Relaxed structures: Fm-3m NdS(100) on Fm-3m Co2FeAl(100)

1 cell of NdS(100) on 1 of Co2FeAl(100), with [01-1] along [011]; the film is strained by −1.6% and −1.6% in the plane and +0.5% along its normal. The learned potential PET-MAD placed the film on the substrate, for up to three pairs of terminations. DFT then relaxed up to 6 Å on each side of the interface, with the rest of the substrate held and the rest of the film rigid, and the same atoms of each slab alone.

The interface (5 Al, 10 Co, 5 Fe, 5 Nd and 5 S atoms), relaxed in r2SCAN+rVV10:
30
Lattice="3.9907 0 0 0 3.9907 0 0 0 40.96" pbc="T T F"
Al 0 0 6.589
Fe 1.995 1.995 6.589
Co 1.995 0 8
Co 0 1.995 8
Fe 0 0 9.411
Al 1.995 1.995 9.411
Co 1.995 0 10.822
Co 0 1.995 10.822
Al 0 0 12.233
Fe 1.995 1.995 12.233
Co 1.995 0 13.644
Co 0 1.995 13.644
Fe 0 0 15.065
Al 1.996 1.995 15.066
Co 0.001 1.995 16.47
Co 1.995 3.989 16.47
Al 3.989 0.001 17.871
Fe 2 1.989 17.954
Co 0.012 1.999 19.294
Co 1.991 3.975 19.295
Nd 3.966 0.028 21.576
S 1.97 2.025 22.398
S 3.973 0.022 25.121
Nd 1.978 2.018 25.222
Nd 3.975 0.02 28.075
S 1.98 2.015 28.075
S 3.973 0.026 31.025
Nd 1.979 2.02 31.044
Nd 3.974 0.028 33.873
S 1.979 2.024 34.148

The strained slab of Fm-3m NdS(100) alone (5 Nd and 5 S atoms), relaxed in r2SCAN+rVV10:
10
Lattice="3.9907 0 0 0 3.9907 0 0 0 25.6" pbc="T T F"
S 1.985 2.01 6.903
Nd 3.98 0.014 7.277
Nd 1.986 2.009 9.917
S 3.981 0.014 9.991
Nd 3.982 0.013 12.8
S 1.987 2.008 12.8
S 3.98 0.019 15.75
Nd 1.986 2.014 15.769
Nd 3.981 0.021 18.598
S 1.986 2.017 18.873

The interface (5 Al, 10 Co, 5 Fe, 5 Nd and 5 S atoms), relaxed in r2SCAN+rVV10:
30
Lattice="3.9907 0 0 0 3.9907 0 0 0 40.96" pbc="T T F"
Co 1.995 0 6.744
Co 0 1.995 6.744
Fe 0 0 8.155
Al 1.995 1.995 8.155
Co 1.995 0 9.566
Co 0 1.995 9.566
Al 0 0 10.976
Fe 1.995 1.995 10.976
Co 1.995 0 12.387
Co 0 1.995 12.387
Fe 0 0 13.798
Al 1.995 1.995 13.798
Co 1.995 0 15.217
Co 0 1.995 15.217
Al 0 0 16.628
Fe 1.995 1.996 16.6
Co 1.995 0 18.072
Co 0 1.996 18.072
Al 1.996 1.996 19.349
Fe 0 0 19.548
S 3.984 0.006 22.18
Nd 1.988 2.002 22.432
Nd 3.986 0.005 25.156
S 1.991 2.001 25.212
S 3.986 0.005 28.033
Nd 1.991 2.001 28.033
Nd 3.986 0.011 31.002
S 1.989 2.007 30.983
Nd 1.99 2.009 33.831
S 3.986 0.014 34.107
